Relaxed structures from a DFT study of Sn on C's site in B4C (Cm)

They can include metastable forms and reference structures, such as a clean host or a free molecule. Learned potentials proposed many of the starting structures, and made any amorphous part.

A periodic cell (B96C23Sn, charge -1, net moment 1 μB), relaxed in DD-RSH-CAM:
120
Lattice="-4.8622 0 8.8409 -8.7521 -5.594 -0.0004 8.7521 -5.594 0.0004" pbc="T T T"
B -4.346 -8.411 0.017
B 0.922 -9.737 0.416
B 0.924 -1.452 0.424
B 0.846 -7.022 0.513
B 5.267 -6.953 0.528
B -3.486 -4.244 0.544
B 0.84 -4.174 0.517
B 5.263 -4.247 0.538
B -3.479 -6.963 0.557
B -6.306 -6.508 1.246
B -6.306 -4.684 1.239
B -0.518 -10.258 1.283
B -1.98 -9.3 1.348
B 2.36 -6.499 1.348
B 2.36 -4.702 1.347
B -1.977 -1.902 1.339
B -0.522 -0.935 1.287
B -4.918 -7.503 1.412
B -1.996 -7.504 1.357
B 3.812 -7.475 1.421
B -0.594 -6.505 1.438
B -0.592 -4.69 1.438
B -4.917 -3.686 1.405
B -1.995 -3.699 1.364
B 3.808 -3.717 1.438
B 1.033 -9.737 2.125
B 1.035 -1.454 2.137
B -3.44 -6.98 2.287
B 0.916 -7.028 2.277
B 5.327 -6.962 2.279
B -3.433 -4.211 2.282
B 0.92 -4.169 2.276
B 5.322 -4.232 2.285
B -8.529 -5.603 2.475
B -6.832 -5.594 2.646
B -2.569 -8.385 2.797
B 1.798 -5.598 2.796
B -2.556 -2.792 2.807
B -4.369 -8.403 2.906
B 0.004 -5.596 2.912
B -4.362 -2.788 2.895
C 1.015 -8.44 3.082
C -3.313 -5.593 3.106
C 5.399 -5.6 3.094
C 1.035 -2.762 3.075
B -0.34 -8.438 3.613
B -4.655 -5.603 3.588
B 4.076 -5.609 3.611
B -0.308 -2.738 3.6
C -1.689 -8.307 4.118
C -6.013 -5.598 4.052
C 2.728 -5.597 4.097
C -1.642 -2.823 4.126
Sn -9.131 -5.435 4.326
C -5.114 -8.393 4.392
B 1.906 -8.41 4.418
B -2.452 -5.58 4.433
C -0.717 -5.59 4.409
C -5.104 -2.792 4.377
B 1.9 -2.794 4.422
B 6.162 -5.576 4.497
B -5.979 -6.959 4.943
B 2.783 -6.966 4.936
B -5.932 -4.23 4.939
B 2.783 -4.232 4.943
B -1.855 -9.603 5.014
B -1.587 -6.983 4.956
B -1.567 -4.176 4.958
B -1.668 -1.505 5.047
B -4.416 -3.684 5.746
B -4.482 -9.28 5.781
B -4.461 -7.482 5.752
B -0.072 -6.502 5.777
B -0.065 -4.709 5.775
B -4.458 -1.897 5.752
B -3.108 -10.283 5.908
B -7.385 -7.546 5.938
B 1.357 -7.495 5.861
B -3.027 -6.489 5.868
B -3.005 -4.676 5.863
B 1.359 -3.723 5.866
B -3.077 -0.912 5.888
B -7.306 -3.688 5.957
B -8.792 -6.636 6.063
B -8.496 -4.823 6.273
B -1.499 -7.016 6.705
B 2.878 -6.972 6.678
B -5.876 -6.948 6.699
B -10.191 -4.171 6.702
B -5.783 -4.22 6.69
B -1.49 -4.184 6.709
B 2.867 -4.215 6.687
B -1.55 -1.46 6.77
B -5.002 -8.373 7.202
B -0.623 -5.601 7.227
B -4.963 -2.793 7.189
B -11.203 -5.591 7.328
B -2.43 -5.598 7.341
B -6.77 -8.407 7.355
B -9.461 -5.638 7.408
B -6.73 -2.778 7.351
C -1.329 -8.381 7.533
C -5.828 -5.573 7.507
C 3.025 -5.596 7.465
B -7.334 -5.469 7.631
C -1.342 -2.848 7.567
B -2.677 -8.383 7.97
B 1.688 -5.594 7.972
B -2.685 -2.841 7.998
C -4.025 -8.356 8.45
C 0.352 -5.597 8.499
C -4.03 -2.831 8.464
C -8.445 -5.622 8.619
B 3.924 -5.597 8.741
C -7.495 -8.394 8.838
C -11.869 -5.594 8.754
B -4.962 -5.6 8.83
C -3.174 -5.597 8.819
B -9.206 -2.792 8.839
C -7.481 -2.806 8.829

A periodic cell (B96C23Sn, charge -2), relaxed in DD-RSH-CAM:
120
Lattice="-4.8622 0 8.8409 -8.7521 -5.594 -0.0004 8.7521 -5.594 0.0004" pbc="T T T"
B -4.35 -8.409 0.013
B 0.918 -9.739 0.423
B 0.922 -1.45 0.426
B 0.852 -7.03 0.518
B 5.267 -6.956 0.522
B -3.486 -4.254 0.538
B 0.846 -4.177 0.52
B 5.259 -4.244 0.536
B -3.487 -6.96 0.556
B -6.312 -6.507 1.245
B -6.312 -4.684 1.243
B -0.522 -10.262 1.296
B 2.362 -4.708 1.348
B -1.979 -1.905 1.333
B -0.525 -0.936 1.295
B -1.987 -9.298 1.353
B -4.927 -7.503 1.407
B -2.001 -7.503 1.353
B 3.812 -7.475 1.415
B -0.593 -6.508 1.44
B 2.359 -6.508 1.355
B -0.588 -4.693 1.438
B -4.918 -3.685 1.399
B -1.995 -3.702 1.359
B 3.801 -3.716 1.434
B 1.024 -9.74 2.136
B 1.032 -1.455 2.14
B -3.45 -6.976 2.28
B 0.905 -7.043 2.291
B 5.326 -6.959 2.27
B -3.435 -4.207 2.277
B 0.923 -4.175 2.278
B 5.313 -4.228 2.278
B -8.54 -5.614 2.501
B -6.838 -5.596 2.649
B -2.587 -8.372 2.79
B 1.807 -5.606 2.8
B -2.555 -2.788 2.801
B -4.381 -8.402 2.897
B 0.007 -5.6 2.911
B -4.361 -2.783 2.888
C 0.971 -8.446 3.1
C -3.315 -5.586 3.103
C 5.398 -5.596 3.072
C 1.033 -2.766 3.077
B -4.655 -5.603 3.585
B -0.308 -2.711 3.605
B -0.389 -8.569 3.702
B 4.114 -5.608 3.684
C -1.747 -8.267 4.109
C -6.01 -5.6 4.052
C 2.735 -5.596 4.101
C -1.644 -2.803 4.121
C -5.122 -8.392 4.39
B 1.899 -8.411 4.415
B -2.455 -5.564 4.432
C -0.719 -5.584 4.405
Sn -9.083 -5.365 4.388
C -5.108 -2.789 4.37
B 1.895 -2.795 4.427
B 6.152 -5.558 4.483
B -5.981 -6.96 4.948
B -1.602 -6.969 4.948
B 2.777 -6.966 4.936
B -5.924 -4.226 4.939
B 2.771 -4.235 4.946
B -1.861 -9.576 5.004
B -1.566 -4.161 4.954
B -1.673 -1.475 5.039
B -4.463 -7.482 5.75
B -4.412 -3.677 5.746
B -4.46 -1.893 5.741
B -4.494 -9.283 5.769
B -0.079 -6.501 5.769
B -0.068 -4.706 5.771
B -3.14 -10.29 5.873
B -7.388 -7.558 5.944
B 1.355 -7.497 5.856
B -3.032 -6.476 5.871
B -3.003 -4.664 5.863
B -7.298 -3.686 5.945
B 1.358 -3.727 5.87
B -3.097 -0.89 5.864
B -8.785 -6.648 6.079
B -8.328 -4.92 6.358
B -1.503 -7.011 6.699
B 2.876 -6.974 6.678
B -5.87 -6.945 6.704
B -10.125 -4.167 6.653
B -5.768 -4.223 6.693
B -1.49 -4.178 6.706
B 2.864 -4.215 6.689
B -1.541 -1.447 6.765
B -4.998 -8.376 7.2
B -0.625 -5.599 7.221
B -4.956 -2.793 7.185
B -11.209 -5.574 7.309
B -2.43 -5.595 7.343
B -6.725 -2.782 7.345
B -6.767 -8.407 7.359
B -9.481 -5.635 7.413
C -1.314 -8.385 7.512
C -5.801 -5.575 7.517
C 3.023 -5.598 7.468
B -7.327 -5.486 7.6
C -1.342 -2.844 7.56
B -2.666 -8.416 7.944
B 1.686 -5.595 7.97
B -2.683 -2.829 7.992
C -4.011 -8.364 8.447
C 0.35 -5.596 8.495
C -4.026 -2.829 8.466
C -8.447 -5.631 8.623
C -11.871 -5.59 8.748
B 3.921 -5.596 8.747
C -7.497 -8.394 8.838
B -4.949 -5.606 8.834
C -3.168 -5.601 8.825
B -9.206 -2.794 8.83
C -7.479 -2.811 8.824

A periodic cell (B96C23Sn, charge +4, net moment 2 μB), relaxed in DD-RSH-CAM:
120
Lattice="-4.8622 0 8.8409 -8.7521 -5.594 -0.0004 8.7521 -5.594 0.0004" pbc="T T T"
B -4.32 -8.403 0.007
B -4.322 -2.789 0.009
B 0.922 -9.728 0.46
B -3.478 -6.965 0.521
B 0.903 -7.036 0.496
B 5.27 -6.936 0.527
B 5.276 -4.254 0.523
B -3.478 -4.228 0.524
B 0.903 -4.159 0.497
B 0.925 -1.47 0.455
B -1.974 -9.295 1.346
B -1.976 -7.487 1.344
B -6.315 -6.51 1.269
B 2.388 -6.495 1.338
B -6.316 -4.691 1.265
B 2.388 -4.7 1.337
B -1.98 -3.712 1.35
B -1.977 -1.904 1.344
B -0.534 -10.258 1.368
B -4.926 -7.495 1.392
B 3.81 -7.47 1.409
B -0.551 -6.508 1.415
B -0.553 -4.684 1.413
B -4.924 -3.701 1.395
B 3.813 -3.721 1.412
B -0.532 -0.941 1.365
B 1.028 -9.735 2.182
B 1.028 -1.461 2.179
B -3.43 -6.963 2.265
B 0.95 -7.023 2.258
B 5.331 -6.964 2.276
B -3.434 -4.228 2.264
B 0.95 -4.169 2.26
B 5.333 -4.228 2.271
B -8.537 -5.6 2.618
B -6.822 -5.598 2.674
B -2.57 -8.389 2.784
B 1.827 -5.596 2.78
B -2.575 -2.807 2.788
B -4.375 -8.391 2.884
B 0.033 -5.596 2.892
B -4.373 -2.806 2.885
C 1.039 -8.415 3.083
C -3.311 -5.597 3.086
C 5.484 -5.596 3.103
C 1.037 -2.779 3.083
B -0.329 -8.377 3.519
B 4.121 -5.599 3.538
B -0.329 -2.811 3.525
B -4.649 -5.598 3.584
C -1.659 -8.369 4.106
C -6.008 -5.597 4.066
C 2.78 -5.596 4.061
C -1.66 -2.821 4.103
C -5.128 -8.382 4.369
B 1.905 -8.374 4.403
B -2.445 -5.597 4.4
C -0.709 -5.592 4.382
C -5.128 -2.811 4.368
B 1.905 -2.82 4.402
B 6.271 -5.595 4.474
Sn -8.779 -5.588 4.728
B -5.984 -6.952 4.938
B -1.568 -7.001 4.929
B 2.798 -6.946 4.915
B -5.981 -4.244 4.938
B -1.574 -4.189 4.928
B 2.797 -4.246 4.914
B -1.802 -9.634 5.033
B -1.797 -1.557 5.03
B -4.499 -9.251 5.726
B -4.464 -7.467 5.744
B -4.464 -3.729 5.746
B -4.496 -1.948 5.722
B 1.377 -7.431 5.843
B -3.022 -6.5 5.846
B -0.052 -6.475 5.752
B -3.023 -4.691 5.844
B -0.052 -4.713 5.751
B 1.378 -3.758 5.844
B -3.179 -10.295 5.861
B -7.373 -7.58 5.929
B -7.37 -3.607 5.933
B -3.176 -0.888 5.862
B -9.037 -7.289 6.341
B -9.041 -3.894 6.347
B -5.872 -6.964 6.715
B -1.487 -6.997 6.675
B 2.902 -6.961 6.688
B -5.87 -4.228 6.713
B -1.491 -4.191 6.676
B 2.898 -4.231 6.684
B -1.795 -9.797 6.781
B -1.787 -1.386 6.78
B -4.946 -8.382 7.201
B -0.606 -5.593 7.225
B -4.945 -2.81 7.202
B -9.503 -5.591 7.316
B -6.726 -8.424 7.38
C -1.14 -8.418 7.415
B -11.333 -5.592 7.374
B -2.409 -5.596 7.358
B -6.723 -2.769 7.384
C -1.134 -2.76 7.413
C -5.758 -5.596 7.532
C 3.044 -5.594 7.491
B -2.555 -2.822 7.835
B -2.553 -8.386 7.864
B -7.092 -5.597 8.048
B 1.699 -5.596 7.979
C -3.906 -8.375 8.427
C -3.898 -2.822 8.423
C -8.465 -5.594 8.491
C 0.357 -5.595 8.489
C -7.466 -8.408 8.832
C -11.901 -5.598 8.822
B -4.851 -5.598 8.831
C -3.129 -5.596 8.821
C -7.463 -2.783 8.837
B -4.852 -0.009 8.805
